Relaxed point defects in Cs2SnZn3P4 (Ibam)

Each is one defect in a periodic cell, named by the atoms that it adds and removes. Nearby atoms may have rearranged, and its site needn't be the most stable one. Unless it was free, the lattice is the bulk crystal's, which may come from another functional.

P in place of one Cs atom (Cs11P25Sn6Zn18, charge -1, atomic moments summing to 0.5 μB), loosely relaxed in r2SCAN:
60
Lattice="0 11.5876 0 8.7737 5.7938 -7.551 -8.7737 5.7938 -7.551" pbc="T T T"
P -1.387 10.144 -12.774
P 1.44 13.115 -12.705
P -1.455 15.982 -12.703
P 1.483 18.888 -12.658
Zn -2.826 11.711 -11.363
Zn 2.914 8.842 -11.26
Zn -2.8 8.882 -11.285
Sn 0.032 11.611 -11.257
Zn -2.874 14.395 -11.282
Zn 0.002 14.639 -11.26
Zn 2.901 11.619 -11.248
Zn 2.858 14.431 -11.22
Sn -2.933 17.413 -11.234
Zn -0.02 17.416 -11.248
Sn 2.902 17.412 -11.226
Zn 0.019 20.189 -11.23
P -4.19 10.322 -9.914
P -4.323 15.803 -9.888
P 1.439 10.106 -9.788
P -1.392 13.12 -9.821
P 4.289 13.103 -9.813
P 1.443 15.966 -9.779
P -1.502 18.919 -9.791
P 4.394 18.894 -9.789
Cs 7.503 7.454 -7.566
Cs 1.434 7.237 -7.529
Cs -4.614 7.52 -7.527
Cs -1.504 10.212 -7.524
Cs 4.384 10.187 -7.543
Cs -4.529 12.914 -7.509
Cs 7.533 12.871 -7.523
Cs 1.479 13.098 -7.489
Cs -1.544 15.983 -7.537
Cs 4.517 15.967 -7.511
Cs -7.291 15.771 -7.332
P -1.535 7.327 -5.259
P 4.42 7.322 -5.255
P 1.431 10.072 -5.311
P -4.435 4.35 -5.217
P 1.5 4.373 -5.23
P 4.373 13.084 -5.169
P -4.404 10.192 -5.14
P -1.424 13.124 -5.129
Zn 2.977 11.459 -3.977
Zn -0.213 3.206 -3.9
Zn 3.171 2.994 -3.788
Sn -3.026 5.912 -3.802
Zn -0.022 5.874 -3.798
Sn 2.976 5.877 -3.769
Zn -0.039 8.561 -3.793
Zn 2.918 8.811 -3.824
Sn -0.089 11.462 -3.803
Zn -3.023 8.83 -3.711
Zn -2.975 11.622 -3.655
Zn -3.018 14.449 -3.735
P -1.603 4.487 -2.387
P 1.471 7.318 -2.359
P -1.514 10.015 -2.297
P 1.406 2.825 -2.195
P 1.606 12.336 -2.214

P in place of one Zn atom (Cs12P25Sn6Zn17, charge +3), loosely relaxed in r2SCAN:
60
Lattice="0 11.5876 0 8.7737 5.7938 -7.551 -8.7737 5.7938 -7.551" pbc="T T T"
P -1.318 10.111 -12.831
P 1.529 18.921 -12.813
P -1.209 15.974 -12.685
P 1.205 13.489 -12.619
Zn -3.08 11.274 -11.794
Zn 3.261 14.129 -11.587
Sn 2.891 17.288 -11.437
Zn -2.927 8.7 -11.325
Sn 0.004 11.636 -11.329
P -0.009 14.778 -11.32
Zn -0.009 17.716 -11.316
Zn 0.002 20.244 -11.326
Zn 2.922 20.279 -11.336
Sn -2.887 17.286 -11.205
Zn -3.232 14.147 -11.073
Zn 3.096 11.256 -10.857
P -4.342 10.18 -9.965
P -1.191 13.477 -10.022
P 1.212 15.98 -9.98
P 4.36 12.998 -9.853
P 4.263 18.757 -9.899
P 1.321 10.116 -9.824
P -4.403 15.847 -9.812
P -1.537 18.949 -9.838
Cs -7.282 10.189 -7.707
Cs -4.419 7.242 -7.617
Cs 7.253 7.227 -7.634
Cs 7.37 13.018 -7.578
Cs 4.385 15.866 -7.62
Cs -7.275 15.973 -7.576
Cs 1.419 7.241 -7.528
Cs 4.394 10.084 -7.475
Cs -1.489 10.196 -7.538
Cs -4.354 13.048 -7.487
Cs 1.515 13.035 -7.48
Cs -1.494 15.997 -7.393
P -1.434 7.277 -5.255
P -4.373 10.044 -5.287
P 1.498 4.288 -5.227
P 4.422 7.21 -5.244
P 1.471 10.114 -5.233
P 4.517 12.948 -5.199
P -1.463 13.059 -5.215
P -4.427 4.376 -5.134
Zn -2.76 8.863 -3.907
Zn -0.007 3.009 -3.778
Sn -2.871 5.823 -3.776
Zn 0.01 5.764 -3.775
Sn 2.874 5.825 -3.777
Zn 0.001 8.575 -3.77
Zn -2.936 11.604 -3.753
Sn -0.002 11.585 -3.778
Zn 2.912 11.608 -3.792
Zn 2.947 14.362 -3.795
Zn 2.776 8.859 -3.665
Zn -2.948 14.355 -3.749
P -1.506 4.293 -2.319
P 1.436 7.285 -2.299
P -1.468 10.119 -2.321
P 1.465 13.063 -2.339

P in place of one Zn atom (Cs12P25Sn6Zn17, charge +1), relaxed in r2SCAN:
60
Lattice="0 11.5876 0 8.7737 5.7938 -7.551 -8.7737 5.7938 -7.551" pbc="T T T"
P -1.457 10.071 -12.804
P 1.467 18.897 -12.801
P 1.408 13.194 -12.608
P -1.342 15.822 -12.602
Zn -2.944 11.553 -11.484
Sn 2.93 17.392 -11.414
Zn -2.938 8.788 -11.331
Zn 2.947 8.783 -11.333
Sn 0.013 11.477 -11.333
Zn -3.113 14.372 -11.305
Zn 3.118 14.372 -11.333
P 0 14.554 -11.334
Zn -0.018 17.536 -11.317
Zn 0.001 20.169 -11.315
Zn 2.984 11.545 -11.194
Sn -2.944 17.397 -11.236
P 1.351 15.808 -10.056
P -1.382 13.2 -10.048
P -4.355 10.15 -9.903
P 1.467 10.076 -9.855
P -4.419 15.902 -9.858
P 4.361 18.832 -9.892
P 4.42 13.055 -9.845
P -1.475 18.904 -9.842
Cs 7.267 7.221 -7.594
Cs -4.429 7.259 -7.551
Cs -7.311 10.17 -7.624
Cs -1.482 10.176 -7.551
Cs 4.399 15.916 -7.569
Cs -7.294 15.961 -7.563
Cs 1.419 7.221 -7.545
Cs 4.366 10.127 -7.532
Cs 1.5 13.014 -7.502
Cs 7.354 13.003 -7.547
Cs -4.35 13.057 -7.548
Cs -1.467 15.965 -7.485
P 4.359 7.266 -5.262
P -4.396 4.341 -5.201
P 1.461 4.314 -5.222
P -1.467 7.277 -5.235
P -4.357 10.108 -5.241
P 1.445 10.106 -5.239
P 4.415 13.045 -5.208
P -1.456 13.067 -5.226
Zn -0.004 3.011 -3.78
Sn -2.895 5.795 -3.771
Zn 0.011 5.8 -3.777
Sn 2.913 5.802 -3.777
Zn 0 8.578 -3.768
Zn -2.852 8.807 -3.797
Zn 2.852 8.812 -3.773
Zn -2.919 11.59 -3.774
Sn -0.005 11.587 -3.776
Zn 2.899 11.597 -3.773
Zn -2.914 14.372 -3.766
Zn 2.918 14.382 -3.772
P -1.469 4.31 -2.316
P 1.473 7.286 -2.319
P -1.44 10.103 -2.311
P 1.455 13.074 -2.329

P in place of one Sn atom (Cs12P25Sn5Zn18, charge +1), relaxed in r2SCAN:
60
Lattice="0 11.5876 0 8.7737 5.7938 -7.551 -8.7737 5.7938 -7.551" pbc="T T T"
P -1.456 15.903 -12.792
P 1.467 18.857 -12.792
P -1.243 10.31 -12.628
P 1.242 12.865 -12.613
Zn 2.868 8.839 -11.401
Zn -2.859 14.332 -11.405
Zn -2.926 11.586 -11.327
P -0.004 11.59 -11.326
Zn 2.948 11.588 -11.327
Zn 0.003 14.613 -11.33
Sn -2.904 17.381 -11.327
Zn 0.002 17.38 -11.326
Sn 2.909 17.381 -11.325
Zn 0.002 20.147 -11.323
Zn -2.857 8.84 -11.249
Zn 2.867 14.335 -11.248
P 1.241 10.309 -10.042
P -1.245 12.864 -10.022
P -4.403 10.12 -9.863
P 4.402 13.048 -9.863
P -4.279 15.818 -9.902
P 1.466 15.903 -9.859
P -1.457 18.857 -9.86
P 4.286 18.943 -9.891
Cs -4.413 7.21 -7.564
Cs 7.254 7.253 -7.593
Cs -7.354 10.124 -7.561
Cs 7.358 13.058 -7.558
Cs -7.26 15.924 -7.583
Cs 4.418 15.965 -7.559
Cs 1.419 7.256 -7.54
Cs -1.52 10.127 -7.508
Cs 4.362 10.171 -7.536
Cs -4.355 13.002 -7.543
Cs 1.514 13.046 -7.517
Cs -1.415 15.909 -7.542
P -4.373 4.332 -5.238
P 1.476 4.31 -5.227
P -1.472 7.272 -5.23
P 4.371 7.258 -5.239
P -4.49 10.025 -5.209
P 1.478 10.133 -5.224
P -1.481 13.038 -5.219
P 4.494 13.149 -5.198
Zn 0.003 3.019 -3.774
Sn -2.914 5.793 -3.775
Zn 0.003 5.793 -3.776
Sn 2.922 5.793 -3.775
Zn 0.002 8.567 -3.776
Zn -2.935 8.803 -3.778
Zn 2.937 8.799 -3.782
Zn -2.942 11.586 -3.777
Sn 0 11.587 -3.775
Zn 2.938 11.587 -3.773
Zn -2.934 14.371 -3.772
Zn 2.937 14.375 -3.767
P -1.471 4.315 -2.32
P 1.477 7.276 -2.325
P -1.48 10.135 -2.331
P 1.477 13.041 -2.325

Cs in place of one P atom (Cs13P23Sn6Zn18, charge +2), loosely relaxed in r2SCAN:
60
Lattice="0 11.5876 0 8.7737 5.7938 -7.551 -8.7737 5.7938 -7.551" pbc="T T T"
P 1.529 18.924 -12.861
P -1.334 15.82 -12.768
P -1.398 10.196 -12.736
Zn -0.068 17.561 -11.687
Zn -2.911 8.765 -11.417
Sn -2.933 17.27 -11.38
Sn 2.83 17.362 -11.362
Zn -0.022 20.267 -11.369
Zn 2.848 8.745 -11.26
Zn -2.829 11.517 -11.252
Sn 0.145 11.699 -11.23
Zn -3.07 14.216 -11.124
Zn -0.329 14.739 -10.88
Zn 2.878 11.263 -10.787
Zn 3.381 14.551 -10.802
P -1.409 18.761 -10.03
P -4.379 10.101 -9.875
P 1.553 15.737 -9.877
P -4.396 15.867 -9.865
P 4.294 18.803 -9.897
P 1.286 9.885 -9.679
P 4.287 12.807 -9.689
P -1.524 13.031 -9.703
Cs -3.938 7.196 -7.915
Cs -7.427 10.582 -7.892
Cs 7.044 7.215 -7.673
Cs -7.331 15.732 -7.703
Cs -1.461 10.186 -7.559
Cs 1.425 7.126 -7.514
Cs -4.324 13.028 -7.465
Cs 1.457 13.009 -7.472
Cs 7.208 13.07 -7.544
Cs 4.312 10.072 -7.442
Cs -1.423 15.874 -7.433
Cs 4.412 15.916 -7.408
Cs -6.906 7.654 -6.139
P -1.469 7.276 -5.273
P 1.48 4.29 -5.178
P 4.376 7.278 -5.213
P -4.477 9.998 -5.191
P 1.414 10.184 -5.226
P 4.385 13.008 -5.211
P -1.486 13.094 -5.169
P -4.564 4.467 -5.132
Zn -2.639 9.001 -4.093
Zn 0.074 8.606 -3.855
Zn 0.004 5.801 -3.776
Sn 2.957 5.785 -3.779
Sn -2.964 5.872 -3.779
Zn 2.91 8.825 -3.842
Zn -3.004 14.43 -3.758
Zn -0.024 3.043 -3.717
Sn -0.008 11.637 -3.724
Zn 2.898 11.592 -3.737
Zn -2.959 11.67 -3.734
Zn 2.937 14.352 -3.701
P 1.47 7.307 -2.397
P -1.55 4.344 -2.34
P -1.477 10.114 -2.345
P 1.453 13.075 -2.233

Cs in place of one P atom (Cs13P23Sn6Zn18, charge +4), relaxed in r2SCAN:
60
Lattice="0 11.5876 0 8.7737 5.7938 -7.551 -8.7737 5.7938 -7.551" pbc="T T T"
Cs 1.602 13.308 -13.506
P 1.5 18.859 -12.905
P -1.401 15.803 -12.75
P -1.279 10.276 -12.724
Zn -0.068 17.511 -11.64
Zn -2.945 11.601 -11.394
Sn -2.935 17.347 -11.369
Sn 2.85 17.344 -11.394
Zn 0.035 20.161 -11.429
Zn 2.936 20.287 -11.426
Zn -2.92 8.791 -11.294
Zn -3.046 14.321 -11.318
Sn -0.086 11.453 -10.919
Zn -0.305 14.863 -10.852
Zn 2.97 11.241 -10.803
Zn 3.352 14.51 -10.818
P -1.399 18.83 -10
P -4.336 10.173 -9.887
P 1.569 15.769 -9.863
P -4.343 15.877 -9.881
P 4.274 18.835 -9.93
P -1.508 13.093 -9.778
P 1.362 9.871 -9.722
P 4.297 12.795 -9.683
Cs -4.06 7.237 -7.85
Cs -7.363 10.497 -7.887
Cs 6.999 7.236 -7.761
Cs -7.298 15.708 -7.781
Cs 7.237 13.047 -7.584
Cs 1.431 7.116 -7.488
Cs -4.318 13.053 -7.483
Cs 4.338 10.091 -7.397
Cs -1.488 10.169 -7.437
Cs 1.472 13.039 -7.446
Cs -1.461 15.915 -7.382
Cs 4.419 15.915 -7.449
P -1.47 7.269 -5.277
P 4.366 7.25 -5.273
P 1.475 4.272 -5.197
P -4.646 4.554 -5.178
P -4.528 9.916 -5.189
P 1.458 10.203 -5.219
P -1.495 13.076 -5.17
P 4.434 13.102 -5.205
Zn -2.641 8.989 -4.093
Zn 0.005 5.81 -3.822
Sn 2.924 5.785 -3.805
Sn -2.956 5.854 -3.792
Zn 0.074 8.613 -3.848
Zn 2.915 8.823 -3.826
Zn 0.007 3.046 -3.703
Zn -2.952 11.638 -3.729
Sn 0.011 11.644 -3.725
Zn 2.917 11.597 -3.69
Zn 2.934 14.361 -3.706
Zn -2.881 14.367 -3.645
P 1.481 7.305 -2.406
P -1.472 10.123 -2.355
P -1.533 4.352 -2.337
P 1.476 13.082 -2.218

Cs in place of one P atom (Cs13P23Sn6Zn18, charge +3, atomic moments summing to 0.5 μB), loosely relaxed in r2SCAN:
60
Lattice="0 11.5876 0 8.7737 5.7938 -7.551 -8.7737 5.7938 -7.551" pbc="T T T"
Cs 1.702 13.394 -13.612
P 1.499 18.883 -12.885
P -1.336 10.232 -12.73
P -1.38 15.805 -12.749
Zn -0.069 17.52 -11.64
Zn -2.908 8.79 -11.351
Sn -2.935 17.323 -11.37
Sn 2.843 17.353 -11.388
Zn 0.001 20.207 -11.395
Zn 2.884 8.721 -11.347
Zn -2.878 11.573 -11.331
Zn -3.031 14.288 -11.25
Sn 0.06 11.576 -11.078
Zn 2.914 11.252 -10.807
Zn 3.359 14.526 -10.817
Zn -0.328 14.812 -10.833
P -1.405 18.801 -10.002
P -4.35 10.139 -9.885
P 1.561 15.761 -9.868
P -4.362 15.873 -9.876
P 4.284 18.815 -9.916
P 1.328 9.851 -9.694
P 4.28 12.796 -9.687
P -1.517 13.052 -9.74
Cs -4.011 7.222 -7.877
Cs -7.389 10.54 -7.892
Cs 7.009 7.227 -7.731
Cs -7.313 15.712 -7.748
Cs 7.222 13.055 -7.56
Cs 1.43 7.117 -7.497
Cs -1.472 10.179 -7.51
Cs -4.32 13.043 -7.478
Cs 1.463 13.027 -7.459
Cs 4.324 10.08 -7.419
Cs -1.447 15.895 -7.403
Cs 4.414 15.91 -7.429
P -1.472 7.27 -5.269
P 1.473 4.284 -5.185
P -4.604 4.505 -5.155
P 4.379 7.261 -5.246
P -4.514 9.945 -5.198
P 1.441 10.191 -5.225
P -1.493 13.088 -5.168
P 4.407 13.06 -5.207
Zn -2.644 9.001 -4.103
Zn 0.076 8.607 -3.855
Zn 0.002 5.805 -3.786
Sn 2.945 5.786 -3.795
Sn -2.964 5.863 -3.78
Zn 2.923 8.822 -3.835
Zn -0.004 3.044 -3.7
Sn 0.008 11.641 -3.73
Zn 2.916 11.594 -3.711
Zn -2.947 11.656 -3.725
Zn -2.94 14.405 -3.695
Zn 2.938 14.359 -3.703
P 1.483 7.307 -2.401
P -1.473 10.118 -2.359
P -1.541 4.348 -2.331
P 1.468 13.079 -2.225

Zn in place of one P atom (Cs12P23Sn6Zn19, charge +1), relaxed in r2SCAN:
60
Lattice="0 11.5876 0 8.7737 5.7938 -7.551 -8.7737 5.7938 -7.551" pbc="T T T"
P -1.593 10.034 -12.842
P -1.483 15.873 -12.764
P 1.47 18.89 -12.838
Zn 1.719 13.158 -12.602
Sn -0.171 11.703 -11.548
Zn -0.047 17.451 -11.524
Zn -3.018 8.768 -11.385
Sn 2.897 17.374 -11.413
Zn -0.059 20.252 -11.435
Zn 2.857 8.829 -11.345
Zn -2.974 11.552 -11.339
Zn 3.319 14.402 -11.301
Sn -2.962 17.372 -11.316
Zn -3.078 14.333 -11.209
Zn 3.13 11.552 -11.076
Zn -0.351 14.736 -10.998
P 1.586 15.656 -10.05
P 1.384 10.311 -10.017
P -4.393 10.105 -9.873
P -1.401 18.832 -9.941
P 4.27 18.862 -9.897
P -1.574 13.046 -9.813
P 4.574 13.052 -9.794
P -4.41 15.931 -9.832
Cs 1.424 7.224 -7.596
Cs 7.181 7.205 -7.6
Cs -4.3 7.259 -7.592
Cs -7.312 10.175 -7.593
Cs -1.444 10.161 -7.597
Cs 1.468 13.017 -7.558
Cs -7.302 15.923 -7.562
Cs 4.379 15.915 -7.554
Cs 4.324 10.13 -7.52
Cs -4.356 13.046 -7.52
Cs 7.339 13.006 -7.534
Cs -1.457 15.937 -7.5
P -4.385 4.346 -5.194
P 1.472 4.317 -5.216
P -1.437 7.278 -5.241
P 4.35 7.278 -5.227
P 1.426 10.089 -5.216
P -4.28 10.184 -5.248
P 4.323 13.003 -5.214
P -1.426 13.099 -5.2
Zn 0.003 3.007 -3.761
Sn -2.836 5.774 -3.784
Zn 0.042 5.78 -3.754
Sn 2.927 5.784 -3.776
Zn 0.044 8.568 -3.771
Zn -2.769 8.823 -3.816
Zn 2.898 8.808 -3.762
Zn -2.912 11.618 -3.778
Sn 0.003 11.598 -3.758
Zn 2.885 11.57 -3.735
Zn -2.947 14.354 -3.748
Zn 2.889 14.351 -3.743
P -1.466 4.278 -2.304
P 1.487 7.255 -2.303
P -1.43 10.127 -2.302
P 1.446 13.064 -2.272

Zn in place of one P atom (Cs12P23Sn6Zn19, charge +3), relaxed in r2SCAN:
60
Lattice="0 11.5876 0 8.7737 5.7938 -7.551 -8.7737 5.7938 -7.551" pbc="T T T"
P 1.561 18.914 -12.904
P -1.316 10.282 -12.826
P -1.361 15.958 -12.79
Zn 1.864 13.951 -12.103
Zn -0.171 17.756 -11.802
Sn 0.171 11.845 -11.455
Sn 2.795 17.257 -11.451
Zn 2.863 8.74 -11.366
Zn -2.916 8.787 -11.357
Zn -2.851 11.521 -11.35
Zn -0.037 20.342 -11.428
Sn -2.979 17.311 -11.346
Zn -3.127 14.221 -11.097
Zn -0.406 14.834 -10.983
Zn 3.051 11.29 -10.943
Zn 3.609 14.503 -10.454
P -1.454 18.849 -10.023
P 4.179 18.774 -9.952
P -4.387 10.09 -9.903
P 1.299 10.106 -9.908
P 1.565 15.617 -9.925
P -4.424 15.86 -9.861
P -1.449 13.029 -9.844
P 4.42 12.65 -9.57
Cs -7.398 10.208 -7.801
Cs -4.343 7.152 -7.748
Cs -1.504 10.137 -7.655
Cs -7.307 15.901 -7.662
Cs 1.395 7.17 -7.609
Cs 7.261 7.276 -7.594
Cs 7.325 13.059 -7.627
Cs -4.359 12.985 -7.539
Cs 1.472 12.983 -7.465
Cs -1.459 15.918 -7.493
Cs 4.372 10.009 -7.421
Cs 4.465 15.985 -7.354
P -1.467 7.291 -5.348
P 1.464 10.104 -5.296
P 1.474 4.306 -5.241
P -4.436 4.421 -5.18
P 4.389 7.259 -5.214
P -4.902 9.531 -5.201
P -1.53 13.046 -5.214
P 4.439 13.069 -5.244
Zn -2.749 8.978 -4.244
Zn 0.1 8.507 -3.956
Sn -0.01 11.55 -3.854
Zn 0.004 2.987 -3.78
Zn 0.046 5.736 -3.788
Sn 2.941 5.774 -3.789
Sn -2.859 5.866 -3.797
Zn 2.883 8.79 -3.812
Zn 2.888 11.57 -3.8
Zn 2.924 14.339 -3.786
Zn -2.991 14.481 -3.797
Zn -2.821 11.896 -3.461
P -1.618 10.11 -2.482
P -1.498 4.285 -2.373
P 1.429 7.258 -2.372
P 1.426 12.999 -2.36

Zn in place of one P atom (Cs12P23Sn6Zn19, charge +2, atomic moments summing to 0.5 μB), loosely relaxed in r2SCAN:
60
Lattice="0 11.5876 0 8.7737 5.7938 -7.551 -8.7737 5.7938 -7.551" pbc="T T T"
P 1.479 18.903 -12.855
P -1.477 10.131 -12.812
P -1.451 15.888 -12.788
Zn 1.648 13.332 -12.514
Zn -0.08 17.498 -11.57
Zn -2.954 8.789 -11.352
Zn -2.952 11.561 -11.36
Sn -0.059 11.64 -11.37
Sn 2.866 17.371 -11.418
Zn -0.038 20.221 -11.403
Zn 2.893 8.758 -11.345
Sn -2.971 17.361 -11.323
Zn -3.061 14.328 -11.246
Zn 3.37 14.496 -11.245
Zn 3.061 11.391 -11.057
Zn -0.346 14.753 -11.032
P 1.578 15.644 -10.042
P -4.386 10.102 -9.882
P 1.372 10.125 -9.903
P 4.418 12.963 -9.851
P -4.399 15.897 -9.851
P -1.426 18.82 -9.939
P 4.275 18.821 -9.893
P -1.538 13.035 -9.831
Cs 1.427 7.21 -7.565
Cs 7.195 7.22 -7.602
Cs -4.325 7.26 -7.614
Cs -7.324 10.193 -7.645
Cs -1.457 10.154 -7.574
Cs 7.317 13.023 -7.571
Cs -7.3 15.924 -7.601
Cs 4.33 10.118 -7.499
Cs 1.469 13.014 -7.51
Cs -4.357 13.056 -7.528
Cs -1.45 15.947 -7.503
Cs 4.395 15.914 -7.535
P -1.436 7.288 -5.256
P -4.305 10.181 -5.266
P 1.474 4.321 -5.22
P -4.443 4.381 -5.207
P 4.355 7.282 -5.235
P 1.443 10.134 -5.219
P -1.448 13.109 -5.203
P 4.389 13.063 -5.216
Zn -2.749 8.845 -3.895
Zn 0.007 3.017 -3.763
Sn -2.855 5.784 -3.82
Zn 0.04 5.78 -3.773
Sn 2.937 5.789 -3.779
Zn 0.064 8.574 -3.783
Zn 2.886 8.809 -3.77
Sn -0.02 11.6 -3.765
Zn -2.931 11.629 -3.748
Zn 2.883 11.588 -3.736
Zn -2.944 14.35 -3.724
Zn 2.902 14.36 -3.75
P -1.505 4.279 -2.324
P 1.471 7.243 -2.316
P -1.455 10.103 -2.318
P 1.444 13.054 -2.287

Zn in place of one Cs atom (Cs11P24Sn6Zn19, charge +1), relaxed in r2SCAN:
60
Lattice="0 11.5876 0 8.7737 5.7938 -7.551 -8.7737 5.7938 -7.551" pbc="T T T"
P -1.451 10.098 -12.87
P 1.464 13.208 -12.849
P -1.521 15.921 -12.801
P 1.49 18.852 -12.822
Zn 2.905 8.809 -11.393
Zn -2.954 11.6 -11.373
Sn -0.046 11.603 -11.448
Zn 2.981 11.557 -11.376
Zn -2.969 14.391 -11.359
Zn 3.02 14.461 -11.379
Zn 0.014 17.408 -11.39
Sn 2.918 17.386 -11.38
Zn 0.024 20.177 -11.394
Zn -2.869 8.84 -11.311
Zn -0.068 14.69 -11.349
Sn -2.896 17.394 -11.288
P 1.439 10.202 -9.98
P -1.432 13.088 -9.963
P -4.338 10.154 -9.862
P 4.362 13.071 -9.95
P 1.487 15.88 -9.935
P -1.414 18.897 -9.892
P 4.291 18.89 -9.885
P -4.373 15.94 -9.826
Cs 1.433 7.223 -7.551
Cs -4.104 7.31 -7.558
Cs 6.904 7.288 -7.562
Cs 4.288 10.234 -7.55
Cs -4.463 12.892 -7.557
Cs 7.481 12.856 -7.554
Cs 1.477 13.067 -7.556
Cs -1.424 15.883 -7.552
Zn -7.407 7.622 -7.543
Cs -1.418 10.233 -7.546
Cs -7.257 15.741 -7.546
Cs 4.388 15.851 -7.547
P -4.354 4.324 -5.285
P 1.496 4.269 -5.165
P -1.406 7.291 -5.214
P 4.304 7.278 -5.213
P -4.326 10.149 -5.239
P 4.375 13.061 -5.156
P 1.442 10.197 -5.119
P -1.412 13.078 -5.132
Zn -0.09 3.109 -3.751
Sn -2.909 5.809 -3.818
Zn -2.876 8.828 -3.793
Zn 2.983 11.551 -3.755
Zn 3.027 2.854 -3.71
Zn 0.013 5.814 -3.703
Sn 2.905 5.795 -3.723
Zn 0.013 8.585 -3.707
Zn 2.912 8.802 -3.71
Zn -2.946 11.599 -3.727
Zn -2.97 14.386 -3.744
Sn -0.033 11.6 -3.641
P -1.541 4.356 -2.299
P 1.484 7.281 -2.281
P -1.463 10.115 -2.234
P 1.42 13.248 -2.238

Zn in place of one Sn atom (Cs12P24Sn5Zn19, charge -2), relaxed in r2SCAN:
60
Lattice="0 11.5876 0 8.7737 5.7938 -7.551 -8.7737 5.7938 -7.551" pbc="T T T"
P -1.426 10.129 -12.791
P 1.434 13.038 -12.791
P -1.48 15.886 -12.742
P 1.475 18.862 -12.745
Zn -2.897 8.825 -11.43
Zn 2.907 14.346 -11.43
Zn 0.007 8.754 -11.325
Zn -2.703 11.582 -11.319
Zn 0.003 11.587 -11.326
Zn 2.714 11.588 -11.323
Zn 0.007 14.42 -11.329
Sn -2.932 17.379 -11.325
Zn -0.002 17.38 -11.327
Sn 2.932 17.382 -11.326
Zn 2.91 8.829 -11.217
Zn -2.897 14.342 -11.226
P -4.388 10.067 -9.902
P 1.434 10.135 -9.86
P -1.425 13.044 -9.86
P 4.392 13.113 -9.902
P 1.477 15.9 -9.908
P -4.426 15.956 -9.851
P 4.424 18.811 -9.85
P -1.478 18.873 -9.91
Cs 1.431 7.243 -7.601
Cs 4.34 10.139 -7.585
Cs -1.464 10.153 -7.633
Cs -4.339 13.035 -7.591
Cs 1.473 13.017 -7.641
Cs -1.435 15.928 -7.601
Cs -4.434 7.242 -7.516
Cs 7.311 7.225 -7.468
Cs -7.342 10.138 -7.501
Cs 7.339 13.04 -7.502
Cs 4.435 15.933 -7.51
Cs -7.301 15.951 -7.459
P 4.349 13.011 -5.251
P -4.383 4.268 -5.198
P 1.491 4.329 -5.226
P -1.492 7.254 -5.227
P 4.384 7.312 -5.199
P 1.425 10.09 -5.23
P -4.352 10.157 -5.249
P -1.421 13.078 -5.226
Zn 0 3.027 -3.777
Sn -2.982 5.794 -3.776
Zn 0.003 5.793 -3.776
Sn 2.983 5.793 -3.775
Zn 0 8.56 -3.774
Zn -2.93 8.814 -3.778
Zn 2.938 8.813 -3.781
Zn -2.917 11.587 -3.776
Sn 0.005 11.587 -3.775
Zn 2.91 11.588 -3.774
Zn -2.928 14.362 -3.773
Zn 2.938 14.361 -3.771
P -1.491 4.334 -2.325
P 1.49 7.256 -2.326
P -1.421 10.097 -2.324
P 1.425 13.086 -2.32

Zn in place of one Sn atom (Cs12P24Sn5Zn19, charge -1, atomic moments summing to 0.5 μB), relaxed in r2SCAN:
60
Lattice="0 11.5876 0 8.7737 5.7938 -7.551 -8.7737 5.7938 -7.551" pbc="T T T"
P -1.428 10.128 -12.782
P 1.429 13.023 -12.784
P -1.472 15.87 -12.741
P 1.468 18.867 -12.742
Zn -2.912 8.832 -11.411
Zn 2.906 14.34 -11.418
Zn 0.013 8.756 -11.319
Zn -2.727 11.584 -11.319
Zn -0.012 11.588 -11.336
Zn 2.742 11.589 -11.321
Zn -2.909 14.337 -11.251
Zn 0.014 14.416 -11.328
Sn -2.92 17.378 -11.324
Zn -0.001 17.38 -11.328
Sn 2.93 17.382 -11.323
Zn 2.905 8.838 -11.239
P -4.386 10.082 -9.894
P 1.424 10.154 -9.869
P -1.423 13.043 -9.869
P 4.387 13.108 -9.898
P -4.409 15.947 -9.856
P 1.471 15.896 -9.909
P 4.409 18.832 -9.857
P -1.473 18.888 -9.912
Cs 1.432 7.241 -7.592
Cs 4.345 10.142 -7.578
Cs -1.466 10.159 -7.613
Cs -4.342 13.033 -7.582
Cs 1.475 13.023 -7.621
Cs -1.433 15.932 -7.594
Cs -4.429 7.241 -7.523
Cs 7.311 7.22 -7.486
Cs -7.34 10.138 -7.508
Cs 7.34 13.036 -7.508
Cs -7.3 15.945 -7.478
Cs 4.432 15.932 -7.518
P -4.389 4.275 -5.203
P 1.488 4.323 -5.227
P -1.49 7.255 -5.226
P 4.389 7.298 -5.21
P -4.364 10.144 -5.242
P 1.435 10.085 -5.229
P 4.363 13.012 -5.244
P -1.428 13.072 -5.226
Zn -0.002 3.026 -3.779
Sn -2.976 5.794 -3.776
Zn 0.005 5.794 -3.774
Sn 2.97 5.793 -3.776
Zn -0.004 8.562 -3.774
Zn -2.923 8.813 -3.778
Zn 2.943 8.81 -3.779
Zn -2.919 11.589 -3.777
Sn 0.01 11.587 -3.772
Zn 2.913 11.585 -3.777
Zn -2.922 14.363 -3.77
Zn 2.943 14.362 -3.77
P -1.487 4.332 -2.325
P 1.487 7.265 -2.325
P -1.43 10.104 -2.321
P 1.439 13.085 -2.321
